Relaxed structures from a DFT study of octafluorocyclobutane adsorbed on bare Ru(0001)

They can include metastable forms and reference structures, such as a clean host or a free molecule. Learned potentials proposed many of the starting structures, and made any amorphous part.

A slab (C4F8Ru64), relaxed in r2SCAN+rVV10 with the first 32 atoms held:
76
Lattice="10.788 0 0 -5.394 9.3427 0 0 0 27" pbc="T T F"
Ru 0 1.557 5
Ru 2.697 1.557 5
Ru 5.394 1.557 5
Ru 8.091 1.557 5
Ru -1.349 3.893 5
Ru 1.349 3.893 5
Ru 4.045 3.893 5
Ru 6.743 3.893 5
Ru -2.697 6.229 5
Ru 0 6.229 5
Ru 2.697 6.229 5
Ru 5.394 6.229 5
Ru -4.045 8.564 5
Ru -1.349 8.564 5
Ru 1.349 8.564 5
Ru 4.045 8.564 5
Ru 1.349 0.779 7.126
Ru 4.045 0.779 7.126
Ru 6.743 0.779 7.126
Ru 9.44 0.779 7.126
Ru 0 3.114 7.126
Ru 2.697 3.114 7.126
Ru 5.394 3.114 7.126
Ru 8.091 3.114 7.126
Ru -1.349 5.45 7.126
Ru 1.349 5.45 7.126
Ru 4.045 5.45 7.126
Ru 6.743 5.45 7.126
Ru -2.697 7.786 7.126
Ru 0 7.786 7.126
Ru 2.697 7.786 7.126
Ru 5.394 7.786 7.126
Ru 0.01 1.552 9.25
Ru 2.706 1.552 9.247
Ru 5.403 1.551 9.247
Ru 8.101 1.552 9.247
Ru -1.338 3.887 9.247
Ru 1.358 3.887 9.247
Ru 4.055 3.888 9.247
Ru 6.753 3.888 9.247
Ru -2.687 6.224 9.248
Ru 0.009 6.223 9.246
Ru 2.706 6.224 9.248
Ru 5.403 6.224 9.248
Ru -4.036 8.559 9.248
Ru -1.339 8.559 9.246
Ru 1.358 8.559 9.246
Ru 4.055 8.559 9.248
Ru 1.356 0.776 11.298
Ru 4.054 0.776 11.296
Ru 6.744 0.776 11.296
Ru 9.442 0.776 11.297
Ru 0.005 3.115 11.298
Ru 2.704 3.115 11.296
Ru 5.399 3.111 11.297
Ru 8.094 3.115 11.296
Ru -1.344 5.448 11.298
Ru 1.354 5.448 11.298
Ru 4.049 5.447 11.297
Ru 6.748 5.447 11.297
Ru -2.69 7.78 11.296
Ru 0.005 7.784 11.298
Ru 2.7 7.78 11.296
Ru 5.399 7.78 11.298
F 1.746 0.782 14.328
F 9.041 0.828 14.331
F 0.026 2.811 14.6
F 5.368 8.146 14.63
C 1.11 0.799 15.512
C 9.679 0.828 15.513
C 0.015 1.925 15.6
C 5.38 9.047 15.616
F 1.997 0.795 16.503
F 8.793 0.848 16.506
F 0.024 2.558 16.776
F 5.373 8.432 16.802

A slab (C4F8Ru64), relaxed in r2SCAN+rVV10 with the first 32 atoms held:
76
Lattice="10.788 0 0 -5.394 9.3427 0 0 0 27" pbc="T T F"
Ru 0 1.557 5
Ru 2.697 1.557 5
Ru 5.394 1.557 5
Ru 8.091 1.557 5
Ru -1.349 3.893 5
Ru 1.349 3.893 5
Ru 4.045 3.893 5
Ru 6.743 3.893 5
Ru -2.697 6.229 5
Ru 0 6.229 5
Ru 2.697 6.229 5
Ru 5.394 6.229 5
Ru -4.045 8.564 5
Ru -1.349 8.564 5
Ru 1.349 8.564 5
Ru 4.045 8.564 5
Ru 1.349 0.779 7.126
Ru 4.045 0.779 7.126
Ru 6.743 0.779 7.126
Ru 9.44 0.779 7.126
Ru 0 3.114 7.126
Ru 2.697 3.114 7.126
Ru 5.394 3.114 7.126
Ru 8.091 3.114 7.126
Ru -1.349 5.45 7.126
Ru 1.349 5.45 7.126
Ru 4.045 5.45 7.126
Ru 6.743 5.45 7.126
Ru -2.697 7.786 7.126
Ru 0 7.786 7.126
Ru 2.697 7.786 7.126
Ru 5.394 7.786 7.126
Ru 0.01 1.552 9.248
Ru 2.707 1.552 9.247
Ru 5.403 1.552 9.248
Ru 8.101 1.553 9.248
Ru -1.339 3.887 9.248
Ru 1.358 3.887 9.246
Ru 4.055 3.887 9.246
Ru 6.752 3.887 9.248
Ru -2.687 6.223 9.25
Ru 0.009 6.224 9.246
Ru 2.706 6.223 9.247
Ru 5.404 6.224 9.246
Ru -4.035 8.558 9.247
Ru -1.339 8.558 9.247
Ru 1.358 8.559 9.247
Ru 4.056 8.559 9.247
Ru 1.353 0.776 11.298
Ru 4.051 0.776 11.298
Ru 6.746 0.776 11.297
Ru 9.446 0.776 11.297
Ru 0.007 3.109 11.296
Ru 2.702 3.113 11.298
Ru 5.397 3.108 11.296
Ru 8.096 3.108 11.298
Ru -1.341 5.447 11.297
Ru 1.357 5.447 11.295
Ru 4.047 5.447 11.295
Ru 6.745 5.447 11.297
Ru -2.692 7.786 11.298
Ru 0.007 7.786 11.296
Ru 2.702 7.782 11.297
Ru 5.397 7.786 11.296
F -0.93 5.433 14.318
F 6.356 5.441 14.322
F 8.103 3.434 14.594
F -2.676 7.438 14.604
C -1.57 5.431 15.5
C 6.999 5.437 15.502
C 8.106 4.323 15.591
C -2.677 6.544 15.596
F -0.685 5.426 16.493
F 6.116 5.436 16.498
F 8.106 3.693 16.769
F -2.674 7.169 16.778

A slab (C4F8Ru64), relaxed in r2SCAN+rVV10 with the first 32 atoms held:
76
Lattice="10.788 0 0 -5.394 9.3427 0 0 0 27" pbc="T T F"
Ru 0 1.557 5
Ru 2.697 1.557 5
Ru 5.394 1.557 5
Ru 8.091 1.557 5
Ru -1.349 3.893 5
Ru 1.349 3.893 5
Ru 4.045 3.893 5
Ru 6.743 3.893 5
Ru -2.697 6.229 5
Ru 0 6.229 5
Ru 2.697 6.229 5
Ru 5.394 6.229 5
Ru -4.045 8.564 5
Ru -1.349 8.564 5
Ru 1.349 8.564 5
Ru 4.045 8.564 5
Ru 1.349 0.779 7.126
Ru 4.045 0.779 7.126
Ru 6.743 0.779 7.126
Ru 9.44 0.779 7.126
Ru 0 3.114 7.126
Ru 2.697 3.114 7.126
Ru 5.394 3.114 7.126
Ru 8.091 3.114 7.126
Ru -1.349 5.45 7.126
Ru 1.349 5.45 7.126
Ru 4.045 5.45 7.126
Ru 6.743 5.45 7.126
Ru -2.697 7.786 7.126
Ru 0 7.786 7.126
Ru 2.697 7.786 7.126
Ru 5.394 7.786 7.126
Ru 0.01 1.552 9.249
Ru 2.707 1.552 9.248
Ru 5.403 1.552 9.246
Ru 8.101 1.552 9.246
Ru -1.339 3.888 9.245
Ru 4.055 3.888 9.246
Ru 6.752 3.887 9.247
Ru -2.687 6.223 9.247
Ru 0.01 6.222 9.246
Ru 2.706 6.223 9.248
Ru 5.403 6.223 9.246
Ru -4.036 8.56 9.248
Ru -1.339 8.56 9.247
Ru 1.358 8.559 9.246
Ru 4.055 8.559 9.248
Ru 1.358 3.887 9.251
Ru 1.352 0.773 11.299
Ru 4.053 0.772 11.295
Ru 6.747 0.777 11.297
Ru 9.443 0.774 11.297
Ru 0 3.109 11.299
Ru 2.705 3.112 11.299
Ru 5.402 3.112 11.295
Ru 8.092 3.111 11.295
Ru 6.747 5.446 11.297
Ru -1.347 5.452 11.295
Ru 1.354 5.451 11.299
Ru 4.052 5.45 11.296
Ru -2.691 7.783 11.297
Ru 0.004 7.783 11.297
Ru 2.701 7.783 11.297
Ru 5.398 7.784 11.297
F 3.039 2.993 14.322
F -0.329 3.294 14.336
F 1.155 4.888 14.623
F 1.556 1.407 14.656
C 1.951 2.636 15.012
C 0.765 3.665 15.008
C 2.056 2.792 16.571
C 0.677 3.542 16.571
F -0.327 2.741 16.95
F 3.064 3.6 16.922
F 0.634 4.689 17.243
F 2.107 1.659 17.267

A slab (C4F8Ru64), relaxed in r2SCAN+rVV10 with the first 32 atoms held:
76
Lattice="10.788 0 0 -5.394 9.3427 0 0 0 27" pbc="T T F"
Ru 0 1.557 5
Ru 2.697 1.557 5
Ru 5.394 1.557 5
Ru 8.091 1.557 5
Ru -1.349 3.893 5
Ru 1.349 3.893 5
Ru 4.045 3.893 5
Ru 6.743 3.893 5
Ru -2.697 6.229 5
Ru 0 6.229 5
Ru 2.697 6.229 5
Ru 5.394 6.229 5
Ru -4.045 8.564 5
Ru -1.349 8.564 5
Ru 1.349 8.564 5
Ru 4.045 8.564 5
Ru 1.349 0.779 7.126
Ru 4.045 0.779 7.126
Ru 6.743 0.779 7.126
Ru 9.44 0.779 7.126
Ru 0 3.114 7.126
Ru 2.697 3.114 7.126
Ru 5.394 3.114 7.126
Ru 8.091 3.114 7.126
Ru -1.349 5.45 7.126
Ru 1.349 5.45 7.126
Ru 4.045 5.45 7.126
Ru 6.743 5.45 7.126
Ru -2.697 7.786 7.126
Ru 0 7.786 7.126
Ru 2.697 7.786 7.126
Ru 5.394 7.786 7.126
Ru 0.01 1.551 9.247
Ru 2.706 1.552 9.247
Ru 5.404 1.552 9.248
Ru 8.1 1.551 9.248
Ru -1.339 3.888 9.247
Ru 1.358 3.888 9.247
Ru 4.056 3.887 9.246
Ru 6.752 3.887 9.247
Ru -2.687 6.224 9.247
Ru 0.009 6.223 9.246
Ru 2.707 6.224 9.246
Ru 5.404 6.223 9.246
Ru -4.035 8.559 9.247
Ru -1.339 8.559 9.25
Ru 1.358 8.559 9.248
Ru 4.055 8.559 9.248
Ru 1.35 0.776 11.296
Ru 4.05 0.778 11.297
Ru 6.75 0.778 11.298
Ru 9.445 0.775 11.297
Ru 0.006 3.112 11.297
Ru 2.7 3.115 11.295
Ru 5.401 3.116 11.296
Ru 8.095 3.113 11.297
Ru -1.345 5.444 11.296
Ru 1.355 5.444 11.296
Ru 4.05 5.447 11.298
Ru 6.747 5.447 11.298
Ru -2.695 7.781 11.298
Ru 0.006 7.781 11.297
Ru 2.706 7.783 11.296
Ru 5.399 7.783 11.298
F 3.883 1.163 14.321
F 0.227 7.467 14.323
F 6.492 0.639 14.588
F -2.378 7.994 14.615
C 4.208 0.612 15.503
C -0.084 8.027 15.504
C 5.723 0.2 15.589
C -1.599 8.44 15.604
F 3.775 1.383 16.497
F 0.36 7.264 16.499
F 6.274 0.516 16.765
F -2.137 8.133 16.788

A slab (C4F8Ru64), relaxed in rev-vdW-DF2 with the first 32 atoms held:
76
Lattice="10.8452 0 0 -5.4226 9.3922 0 0 0 27.1431" pbc="T T F"
Ru 0 1.565 5.026
Ru 2.711 1.565 5.026
Ru 5.423 1.565 5.026
Ru 8.134 1.565 5.026
Ru -1.356 3.914 5.026
Ru 1.356 3.914 5.026
Ru 4.066 3.914 5.026
Ru 6.779 3.914 5.026
Ru -2.711 6.262 5.026
Ru 0 6.262 5.026
Ru 2.711 6.262 5.026
Ru 5.423 6.262 5.026
Ru -4.066 8.609 5.026
Ru -1.356 8.609 5.026
Ru 1.356 8.609 5.026
Ru 4.066 8.609 5.026
Ru 1.356 0.783 7.164
Ru 4.066 0.783 7.164
Ru 6.779 0.783 7.164
Ru 9.49 0.783 7.164
Ru 0 3.131 7.164
Ru 2.711 3.131 7.164
Ru 5.423 3.131 7.164
Ru 8.134 3.131 7.164
Ru -1.356 5.479 7.164
Ru 1.356 5.479 7.164
Ru 4.066 5.479 7.164
Ru 6.779 5.479 7.164
Ru -2.711 7.827 7.164
Ru 0 7.827 7.164
Ru 2.711 7.827 7.164
Ru 5.423 7.827 7.164
Ru 0.007 1.562 9.295
Ru 2.719 1.561 9.295
Ru 5.43 1.561 9.295
Ru 8.141 1.562 9.295
Ru -1.348 3.909 9.295
Ru 1.363 3.909 9.294
Ru 4.074 3.909 9.294
Ru 6.785 3.909 9.295
Ru -2.704 6.258 9.295
Ru 0.007 6.258 9.294
Ru 2.718 6.258 9.295
Ru 5.429 6.258 9.294
Ru -4.06 8.606 9.295
Ru -1.349 8.605 9.295
Ru 1.363 8.606 9.295
Ru 4.074 8.606 9.295
Ru 1.359 0.781 11.359
Ru 4.07 0.781 11.359
Ru 6.781 0.781 11.359
Ru 9.493 0.781 11.359
Ru 0.004 3.128 11.358
Ru 2.714 3.13 11.359
Ru 5.425 3.128 11.358
Ru 8.137 3.128 11.358
Ru -1.352 5.477 11.357
Ru 1.36 5.477 11.358
Ru 4.068 5.477 11.357
Ru 6.78 5.477 11.356
Ru -2.708 7.827 11.358
Ru 0.004 7.827 11.357
Ru 2.714 7.825 11.359
Ru 5.425 7.827 11.357
F -1.009 5.723 14.62
F 6.32 5.681 14.609
F 8.101 3.692 14.917
F -2.793 7.718 14.875
C -1.655 5.729 15.807
C 6.958 5.701 15.8
C 8.087 4.599 15.909
C -2.785 6.832 15.887
F -0.766 5.749 16.811
F 6.062 5.7 16.799
F 8.091 3.976 17.104
F -2.796 7.479 17.069

A slab (C4F8Ru64), relaxed in vdW-DF2 with the first 32 atoms held:
76
Lattice="11.1785 0 0 -5.5893 9.6809 0 0 0 27.9774" pbc="T T F"
Ru 0 1.613 5.181
Ru 2.795 1.613 5.181
Ru 5.589 1.613 5.181
Ru 8.384 1.613 5.181
Ru -1.398 4.034 5.181
Ru 1.398 4.034 5.181
Ru 4.191 4.034 5.181
Ru 6.987 4.034 5.181
Ru -2.795 6.455 5.181
Ru 0 6.455 5.181
Ru 2.795 6.455 5.181
Ru 5.589 6.455 5.181
Ru -4.191 8.874 5.181
Ru -1.398 8.874 5.181
Ru 1.398 8.874 5.181
Ru 4.191 8.874 5.181
Ru 1.398 0.807 7.384
Ru 4.191 0.807 7.384
Ru 6.987 0.807 7.384
Ru 9.782 0.807 7.384
Ru 0 3.227 7.384
Ru 2.795 3.227 7.384
Ru 5.589 3.227 7.384
Ru 8.384 3.227 7.384
Ru -1.398 5.647 7.384
Ru 1.398 5.647 7.384
Ru 4.191 5.647 7.384
Ru 6.987 5.647 7.384
Ru -2.795 8.068 7.384
Ru 0 8.068 7.384
Ru 2.795 8.068 7.384
Ru 5.589 8.068 7.384
Ru 0.006 1.61 9.581
Ru 2.801 1.61 9.581
Ru 5.596 1.61 9.581
Ru 8.39 1.61 9.581
Ru -1.391 4.03 9.58
Ru 1.403 4.03 9.58
Ru 4.198 4.03 9.58
Ru 6.993 4.03 9.58
Ru -2.788 6.45 9.581
Ru 0.007 6.451 9.579
Ru 2.801 6.45 9.581
Ru 5.595 6.451 9.579
Ru -4.185 8.871 9.581
Ru -1.391 8.871 9.581
Ru 1.403 8.871 9.581
Ru 4.199 8.871 9.581
Ru 1.4 0.805 11.706
Ru 4.195 0.805 11.706
Ru 6.988 0.806 11.706
Ru 9.784 0.806 11.706
Ru 0.004 3.224 11.705
Ru 2.797 3.226 11.706
Ru 5.591 3.224 11.705
Ru 8.386 3.224 11.705
Ru -1.393 5.646 11.703
Ru 1.401 5.646 11.704
Ru 4.193 5.646 11.704
Ru 6.987 5.646 11.703
Ru -2.792 8.068 11.705
Ru 0.004 8.068 11.704
Ru 2.797 8.066 11.705
Ru 5.591 8.068 11.704
F -0.976 5.674 15.02
F 6.559 5.687 15.025
F 8.374 3.682 15.219
F -2.79 7.679 15.218
C -1.672 5.677 16.199
C 7.259 5.685 16.202
C 8.378 4.557 16.265
C -2.792 6.805 16.265
F -0.802 5.674 17.243
F 6.391 5.688 17.248
F 8.378 3.866 17.441
F -2.788 7.496 17.441
